Relaxed structures from a DFT study of gaseous Co(CO)2(NO)(CNMe); name: dicarbonyl(methyl isocyanide)(nitrosyl)cobalt

They can include metastable forms and fragments. An ion may have rearranged or come apart. Learned potentials proposed many of the starting structures.

The neutral form of Co(CO)2(NO)(CNMe) (4 C, 1 Co, 3 H, 2 N and 3 O atoms, singlet), relaxed in ωB97X-D3(BJ):
13
pbc="F F F"
Co 0.284 1.523 -0.049
C -1.418 2.176 0.189
O -2.467 2.606 0.309
C 1.031 1.754 1.616
O 1.52 1.916 2.633
N 1.153 2.117 -1.37
O 1.751 2.552 -2.272
C -0.028 -0.364 -0.064
N -0.188 -1.512 -0.119
C -0.373 -2.918 -0.202
H -1.266 -3.207 0.37
H -0.505 -3.21 -1.253
H 0.506 -3.432 0.212

The cation of Co(CO)2(NO)(CNMe) (4 C, 1 Co, 3 H, 2 N and 3 O atoms, charge +1, doublet), relaxed in ωB97X-D3(BJ):
13
pbc="F F F"
Co 0.489 1.368 -0.282
C -1.221 2.181 0.277
O -2.207 2.593 0.626
C 1.471 1.644 1.379
O 2.032 1.812 2.339
N 0.997 2.551 -1.56
O 1.43 3.497 -2.01
C 0.009 -0.582 -0.191
N -0.27 -1.697 -0.154
C -0.618 -3.084 -0.113
H -1.59 -3.22 -0.605
H 0.155 -3.658 -0.642
H -0.676 -3.405 0.936

The anion of Co(CO)2(NO)(CNMe) (4 C, 1 Co, 3 H, 2 N and 3 O atoms, charge -1, doublet), relaxed in ωB97X-D3(BJ):
13
pbc="F F F"
Co 0.48 1.437 0.09
C -1.087 2.253 0.138
O -2.124 2.772 0.225
C 1.422 1.596 1.592
O 1.905 1.677 2.649
N 1.42 2.009 -1.375
O 1.273 2.432 -2.494
C -0.003 -0.33 0.054
N -0.305 -1.467 -0.005
C -0.67 -2.816 -0.182
H -1.397 -3.126 0.587
H -1.129 -2.968 -1.173
H 0.213 -3.471 -0.105

The neutral form of Co(CO)2(CNMe) (4 C, 1 Co, 3 H, 1 N and 2 O atoms, doublet), relaxed in ωB97X-D3(BJ):
11
pbc="F F F"
Co -1.697 -0.413 0.123
C -2.746 -0.266 -1.343
O -3.424 -0.181 -2.259
C -2.347 -0.984 1.711
O -2.774 -1.349 2.706
C 0.13 0.036 -0.008
N 1.258 0.311 -0.087
C 2.634 0.647 -0.193
H 2.857 0.991 -1.204
H 3.24 -0.231 0.034
H 2.87 1.439 0.52

The cation of Co(CO)2(CNMe) (4 C, 1 Co, 3 H, 1 N and 2 O atoms, charge +1, triplet), relaxed in ωB97X-D3(BJ):
11
pbc="F F F"
Co -1.553 -0.436 0.576
C -2.43 -0.687 -1.162
O -2.909 -0.823 -2.167
C -3.007 -0.841 1.8
O -3.853 -1.077 2.495
C 0.325 0.091 0.164
N 1.408 0.396 -0.068
C 2.76 0.776 -0.357
H 2.761 1.404 -1.246
H 3.344 -0.127 -0.531
H 3.156 1.325 0.496

The anion of Co(CO)2(CNMe) (4 C, 1 Co, 3 H, 1 N and 2 O atoms, charge -1, singlet), relaxed in ωB97X-D3(BJ):
11
pbc="F F F"
Co -1.398 0.059 0.444
C -2.099 -0.978 -0.745
O -2.594 -1.673 -1.536
C -2.648 0.614 1.514
O -3.508 0.966 2.213
C 0.319 0.432 0.488
N 1.522 0.657 0.471
C 2.417 0.087 -0.522
H 1.88 -0.549 -1.236
H 3.188 -0.508 -0.023
H 2.921 0.891 -1.067
